Relaxed crystal structures

TaMnCo2 (Fm-3m), relaxed in r2SCAN:
{"group": "Fm-3m", "cell": {"a": 5.949}, "sites": [["Co", "8c", 0.25, 0.25, 0.25], ["Mn", "4a", 0, 0, 0], ["Ta", "4b", 0.5, 0.5, 0.5]]}
